Relaxed crystal structures

TlGa2F9 (P321), relaxed in r2SCAN+rVV10:
{"group": "P321", "cell": {"a": 4.871, "c": 7.144}, "sites": [["Tl", "1a", 0, 0, 0], ["Ga", "2d", "1/3", "2/3", 0.3498], ["F", "3f", 0.6379, 0, 0.5], ["F", "6g", 0.0235, 0.3543, 0.1923]]}

Tl3GaF6 (P21/c), relaxed in r2SCAN+rVV10:
{"group": "P2_1/n", "cell": {"a": 5.816, "b": 6.747, "c": 8.935, "beta": 87.91}, "sites": [["Ga", "2a", 0, 0, 0], ["Tl", "2d", 0, 0, 0.5], ["Tl", "4e", 0.5087, 0.9702, 0.2427], ["F", "4e", 0.0389, 0.071, 0.2029], ["F", "4e", 0.7239, 0.1517, -0.0008], ["F", "4e", 0.1785, 0.221, 0.9368]]}

KTl2GaF6 (C2/m), relaxed in r2SCAN+rVV10:
{"group": "C2/m", "cell": {"a": 10.467, "b": 5.972, "c": 6.387, "beta": 123.98}, "sites": [["K", "2a", 0, 0, 0], ["Tl", "4i", 0.2421, 0, 0.7347], ["Ga", "2d", 0, 0.5, 0.5], ["F", "4i", 0.2903, 0, 0.2295], ["F", "8j", 0.0426, 0.274, 0.3377]]}

KTl2GaF6 (R-3), relaxed in r2SCAN+rVV10:
{"group": "R-3", "cell": {"a": 6.325, "c": 14.331}, "sites": [["Ga", "3a", 0, 0, 0], ["K", "3b", 0, 0, 0.5], ["Tl", "6c", 0, 0, 0.2447], ["F", "18f", 0.1955, 0.272, 0.0775]]}

KTl2GaF6 (R-3), relaxed in PBEsol:
{"group": "R-3", "cell": {"a": 6.378, "c": 14.47}, "sites": [["Ga", "3a", 0, 0, 0], ["K", "3b", 0, 0, 0.5], ["Tl", "6c", 0, 0, 0.2408], ["F", "18f", 0.2007, 0.2696, 0.0775]]}

Tl3GaF6 (R-3), relaxed in r2SCAN+rVV10:
{"group": "R-3", "cell": {"a": 6.554, "c": 13.972}, "sites": [["Tl", "3a", 0, 0, 0], ["Tl", "6c", 0, 0, 0.2537], ["Ga", "3b", 0, 0, 0.5], ["F", "18f", 0.0423, 0.252, 0.5802]]}

Tl3GaF6 (C2/m), relaxed in r2SCAN+rVV10:
{"group": "C2/m", "cell": {"a": 10.322, "b": 5.934, "c": 11.661, "beta": 106.16}, "sites": [["Tl", "4i", 0.1211, 0, 0.37], ["Tl", "4i", 0.2488, 0, 0.7369], ["Tl", "4i", 0.3674, 0, 0.0989], ["Ga", "2a", 0, 0, 0], ["Ga", "2d", 0, 0.5, 0.5], ["F", "4i", 0.1261, 0, 0.9096], ["F", "4i", 0.4733, 0, 0.6544], ["F", "8j", 0.1019, 0.2295, 0.0983], ["F", "8j", 0.1346, 0.2744, 0.5483]]}

Tl2AgGaF6 (R-3), relaxed in r2SCAN+rVV10:
{"group": "R-3", "cell": {"a": 6.166, "c": 14.11}, "sites": [["Ga", "3a", 0, 0, 0], ["Ag", "3b", 0, 0, 0.5], ["Tl", "6c", 0, 0, 0.2523], ["F", "18f", 0.1845, 0.2843, 0.0782]]}

Tl2AgGaF6 (Fm-3m), relaxed in r2SCAN+rVV10:
{"group": "Fm-3m", "cell": {"a": 8.541}, "sites": [["Ga", "4a", 0, 0, 0], ["Ag", "4b", 0.5, 0.5, 0.5], ["Tl", "8c", 0.25, 0.25, 0.25], ["F", "24e", 0.2213, 0, 0]]}

Cs2AgGaF6 (R-3m), relaxed in r2SCAN+rVV10:
{"group": "R-3m", "cell": {"a": 6.272, "c": 30.875}, "sites": [["Cs", "6c", 0, 0, 0.1271], ["Cs", "6c", 0, 0, 0.2811], ["Ag", "6c", 0, 0, 0.4016], ["Ga", "3a", 0, 0, 0], ["Ga", "3b", 0, 0, 0.5], ["F", "18h", 0.1433, 0.8567, 0.4643], ["F", "18h", 0.1917, 0.8083, 0.6311]]}

Cs2AgGaF6 (Fm-3m), relaxed in r2SCAN+rVV10:
{"group": "Fm-3m", "cell": {"a": 8.726}, "sites": [["Ga", "4a", 0, 0, 0], ["Ag", "4b", 0.5, 0.5, 0.5], ["Cs", "8c", 0.25, 0.25, 0.25], ["F", "24e", 0.2184, 0, 0]]}
